Relaxed structures: Fm-3m NaBr(110) on I4/mmm Ba2ZrS4(001)

6 cells of NaBr(110) on 6 of Ba2ZrS4(001), with [1-1-1] along [010]; the film is strained by +3.1% and −2.8% in the plane and +0.3% along its normal. The learned potential PET-MAD placed the film on the substrate, for up to three pairs of terminations. DFT then relaxed up to 6 Å on each side of the interface, with the rest of the substrate held and the rest of the film rigid, and the same atoms of each slab alone.

The interface (36 Ba, 54 Br, 54 Na, 72 S and 18 Zr atoms), relaxed in r2SCAN+rVV10:
234
Lattice="9.917 0 0 0 14.8754 0 0 0 53.76" pbc="T T F"
S 4.952 4.953 6.727
S 9.911 4.953 6.727
S 4.952 9.911 6.727
S 9.911 9.911 6.727
S 4.952 14.87 6.727
S 9.911 14.87 6.727
Ba 2.486 2.478 7.162
Ba 7.445 2.478 7.162
Ba 2.486 7.436 7.162
Ba 7.445 7.436 7.162
Ba 2.486 12.395 7.162
Ba 7.445 12.395 7.162
S 0.006 2.477 9.301
S 4.965 2.477 9.301
Zr 0.003 4.956 9.265
S 2.48 4.956 9.3
Zr 4.962 4.956 9.265
S 7.439 4.956 9.3
S 0.006 7.435 9.301
S 4.965 7.435 9.301
Zr 0.003 9.915 9.265
S 2.48 9.915 9.3
Zr 4.962 9.915 9.265
S 7.439 9.915 9.3
S 0.006 12.393 9.301
S 4.965 12.393 9.301
Zr 0.003 14.873 9.265
S 2.48 14.873 9.3
Zr 4.962 14.873 9.265
S 7.439 14.873 9.3
Ba 2.479 2.479 11.537
Ba 7.438 2.479 11.537
Ba 2.479 7.438 11.537
Ba 7.438 7.438 11.537
Ba 2.479 12.396 11.537
Ba 7.438 12.396 11.537
S 0 0 11.88
S 4.958 0 11.88
S 0 4.958 11.88
S 4.958 4.958 11.88
S 0 9.917 11.88
S 4.958 9.917 11.88
S 2.479 2.479 14.603
S 7.438 2.479 14.603
S 2.479 7.438 14.603
S 7.438 7.438 14.603
S 2.479 12.396 14.603
S 7.438 12.396 14.603
Ba 0 0 14.946
Ba 4.958 0 14.946
Ba 0 4.958 14.946
Ba 4.958 4.958 14.946
Ba 0 9.917 14.946
Ba 4.958 9.917 14.946
S 2.479 0 17.182
S 7.438 0 17.182
S 0 2.479 17.182
Zr 2.479 2.479 17.182
S 4.958 2.479 17.182
Zr 7.438 2.479 17.182
S 2.479 4.958 17.182
S 7.438 4.958 17.182
S 0 7.438 17.182
Zr 2.479 7.438 17.182
S 4.958 7.438 17.182
Zr 7.438 7.438 17.182
S 2.479 9.917 17.182
S 7.438 9.917 17.182
S 0 12.396 17.182
Zr 2.479 12.396 17.182
S 4.958 12.396 17.182
Zr 7.438 12.396 17.182
Ba 0 0 19.419
Ba 4.958 0 19.419
Ba 0 4.958 19.419
Ba 4.958 4.958 19.419
Ba 0 9.917 19.419
Ba 4.958 9.917 19.419
S 2.479 2.479 19.762
S 7.438 2.479 19.762
S 2.479 7.438 19.762
S 7.438 7.438 19.762
S 2.479 12.396 19.762
S 7.438 12.396 19.762
S 0 0 22.485
S 4.958 0 22.485
S 0 4.958 22.485
S 4.958 4.958 22.485
S 0 9.917 22.485
S 4.958 9.917 22.485
Ba 2.479 2.479 22.828
Ba 7.438 2.479 22.828
Ba 2.479 7.438 22.828
Ba 7.438 7.438 22.828
Ba 2.479 12.396 22.828
Ba 7.438 12.396 22.828
S 4.969 2.482 24.872
S 0.028 7.435 24.899
S 7.439 4.978 25.007
S 2.461 14.854 25.004
Zr 4.93 0.032 25.118
Zr 4.981 4.928 25.08
S 2.479 4.959 25.104
Zr 9.893 4.987 25.069
Zr 0.025 9.897 25.094
S 2.502 9.948 25.075
Zr 4.955 9.929 25.09
S 7.437 9.917 25.067
S 4.986 12.417 25.144
S 9.903 12.375 25.074
Zr 0.016 14.853 25.094
S 9.9 2.48 25.15
S 4.942 7.433 25.16
S 7.433 14.847 25.157
Ba 7.404 2.415 27.244
Ba 2.458 2.563 27.2
Ba 2.446 7.384 27.208
Ba 7.496 12.328 27.179
Ba 7.462 7.507 27.254
Ba 2.536 12.411 27.437
S 4.729 0.342 27.603
S 5.1 4.644 27.611
S 9.804 5.232 27.622
S 0.047 9.677 27.572
S 4.966 10.001 27.707
S 0.101 14.715 27.687
Br 7.473 1.452 30.346
Br 1.44 3.222 30.304
Na 5.506 4.133 30.302
Na 9.58 5.755 30.31
Br 3.846 6.671 30.295
Na 5.804 10.567 30.315
Na 9.387 14.087 30.317
Na 3.11 0.753 30.422
Br 7.681 8.352 30.385
Br 0.988 11.52 30.412
Br 4.429 13.127 30.392
Na 2.392 9.102 30.641
Br 7.642 12.352 32.213
Na 9.321 2.428 32.335
Br 7.59 4.901 32.265
Na 9.22 9.919 32.32
Na 6.015 14.773 32.336
Br 4.392 2.435 32.418
Na 2.64 4.925 32.386
Br 0.903 7.4 32.428
Na 5.898 7.381 32.39
Na 2.686 12.37 32.527
Br 1.106 14.87 32.467
Br 4.289 9.856 32.58
Na 9.279 13.556 34.449
Br 7.663 1.162 34.467
Na 2.681 1.251 34.52
Na 6.03 3.633 34.478
Br 0.978 3.716 34.464
Br 4.327 6.102 34.472
Na 9.2 6.174 34.481
Na 2.635 8.578 34.548
Br 7.595 8.654 34.483
Br 0.987 11.082 34.499
Na 6.013 11.167 34.486
Br 4.351 13.627 34.512
Br 4.318 2.433 36.582
Na 9.277 2.433 36.582
Na 2.665 4.912 36.582
Br 7.624 4.912 36.582
Br 1.013 7.391 36.582
Na 5.971 7.391 36.582
Br 4.318 9.871 36.582
Na 9.277 9.871 36.582
Na 2.665 12.35 36.582
Br 7.624 12.35 36.582
Br 1.013 14.829 36.582
Na 5.971 14.829 36.582
Na 2.665 1.193 38.671
Br 7.624 1.193 38.671
Br 1.013 3.672 38.671
Na 5.971 3.672 38.671
Br 4.318 6.152 38.671
Na 9.277 6.152 38.671
Na 2.665 8.631 38.671
Br 7.624 8.631 38.671
Br 1.013 11.11 38.671
Na 5.971 11.11 38.671
Br 4.318 13.589 38.671
Na 9.277 13.589 38.671
Br 4.318 2.433 40.76
Na 9.277 2.433 40.76
Na 2.665 4.912 40.76
Br 7.624 4.912 40.76
Br 1.013 7.391 40.76
Na 5.971 7.391 40.76
Br 4.318 9.871 40.76
Na 9.277 9.871 40.76
Na 2.665 12.35 40.76
Br 7.624 12.35 40.76
Br 1.013 14.829 40.76
Na 5.971 14.829 40.76
Na 2.664 1.192 42.818
Na 5.969 3.671 42.818
Na 9.275 6.151 42.818
Na 2.664 8.63 42.818
Na 5.969 11.109 42.818
Na 9.275 13.588 42.818
Br 7.627 1.192 42.865
Br 1.016 3.671 42.865
Br 4.321 6.15 42.865
Br 7.627 8.63 42.865
Br 1.016 11.109 42.865
Br 4.321 13.588 42.865
Br 4.322 2.428 44.907
Br 7.628 4.908 44.907
Br 1.017 7.387 44.907
Br 4.322 9.866 44.907
Br 7.628 12.345 44.907
Br 1.017 14.825 44.907
Na 9.287 2.433 45.029
Na 2.676 4.912 45.029
Na 5.981 7.391 45.029
Na 9.287 9.87 45.029
Na 2.676 12.35 45.029
Na 5.981 14.829 45.029
Na 2.667 1.187 46.847
Na 5.972 3.666 46.847
Na 9.278 6.145 46.847
Na 2.667 8.625 46.847
Na 5.972 11.104 46.847
Na 9.278 13.583 46.847
Br 7.635 1.191 47.067
Br 1.024 3.67 47.067
Br 4.329 6.149 47.067
Br 7.635 8.628 47.067
Br 1.024 11.107 47.067
Br 4.329 13.587 47.067

The strained slab of Fm-3m NaBr(110) alone (54 Br and 54 Na atoms), relaxed in r2SCAN+rVV10:
108
Lattice="9.917 0 0 0 14.8754 0 0 0 30.24" pbc="T T F"
Br 7.627 1.187 6.725
Br 1.017 3.668 6.727
Br 4.322 6.143 6.726
Br 7.628 8.625 6.724
Br 1.019 11.102 6.726
Br 4.319 13.586 6.729
Na 2.665 1.188 6.941
Na 5.971 3.663 6.941
Na 9.277 6.14 6.938
Na 2.666 8.621 6.939
Na 5.963 11.11 6.937
Na 9.28 13.577 6.937
Na 9.279 2.428 8.752
Na 2.668 4.909 8.758
Na 5.975 7.388 8.752
Na 9.276 9.863 8.754
Na 2.663 12.345 8.757
Na 5.974 14.824 8.758
Br 4.319 2.428 8.887
Br 7.625 4.906 8.883
Br 1.012 7.387 8.882
Br 4.319 9.866 8.882
Br 7.625 12.342 8.879
Br 1.012 14.825 8.882
Br 7.624 1.19 10.928
Br 1.013 3.67 10.931
Br 4.319 6.149 10.929
Br 7.625 8.627 10.93
Br 1.012 11.109 10.93
Br 4.32 13.586 10.93
Na 2.664 1.189 10.975
Na 5.97 3.668 10.971
Na 9.277 6.144 10.974
Na 2.663 8.628 10.973
Na 5.971 11.104 10.973
Na 9.274 13.586 10.972
Br 4.316 2.431 13.031
Na 9.274 2.431 13.031
Na 2.663 4.91 13.031
Br 7.621 4.91 13.031
Br 1.01 7.389 13.031
Na 5.968 7.389 13.031
Br 4.316 9.869 13.031
Na 9.274 9.869 13.031
Na 2.663 12.348 13.031
Br 7.621 12.348 13.031
Br 1.01 14.827 13.031
Na 5.968 14.827 13.031
Na 2.663 1.191 15.12
Br 7.621 1.191 15.12
Br 1.01 3.671 15.12
Na 5.968 3.671 15.12
Br 4.316 6.15 15.12
Na 9.274 6.15 15.12
Na 2.663 8.629 15.12
Br 7.621 8.629 15.12
Br 1.01 11.108 15.12
Na 5.968 11.108 15.12
Br 4.316 13.588 15.12
Na 9.274 13.588 15.12
Br 4.316 2.431 17.209
Na 9.274 2.431 17.209
Na 2.663 4.91 17.209
Br 7.621 4.91 17.209
Br 1.01 7.389 17.209
Na 5.968 7.389 17.209
Br 4.316 9.869 17.209
Na 9.274 9.869 17.209
Na 2.663 12.348 17.209
Br 7.621 12.348 17.209
Br 1.01 14.827 17.209
Na 5.968 14.827 17.209
Na 2.661 1.19 19.268
Br 7.624 1.19 19.314
Br 1.013 3.669 19.314
Na 5.967 3.67 19.268
Br 4.319 6.149 19.314
Na 9.272 6.149 19.268
Na 2.661 8.628 19.268
Br 7.624 8.628 19.314
Br 1.013 11.107 19.314
Na 5.967 11.107 19.268
Br 4.319 13.586 19.314
Na 9.272 13.586 19.268
Br 4.32 2.426 21.357
Br 7.625 4.906 21.357
Br 1.014 7.385 21.357
Br 4.32 9.864 21.357
Br 7.625 12.343 21.357
Br 1.014 14.823 21.357
Na 9.284 2.431 21.478
Na 2.673 4.91 21.478
Na 5.979 7.389 21.478
Na 9.284 9.868 21.478
Na 2.673 12.348 21.478
Na 5.979 14.827 21.478
Na 2.664 1.185 23.296
Na 5.97 3.664 23.296
Na 9.275 6.144 23.296
Na 2.664 8.623 23.296
Na 5.97 11.102 23.296
Na 9.275 13.581 23.296
Br 7.632 1.189 23.516
Br 1.021 3.668 23.516
Br 4.327 6.147 23.516
Br 7.632 8.626 23.516
Br 1.021 11.106 23.516
Br 4.327 13.585 23.516
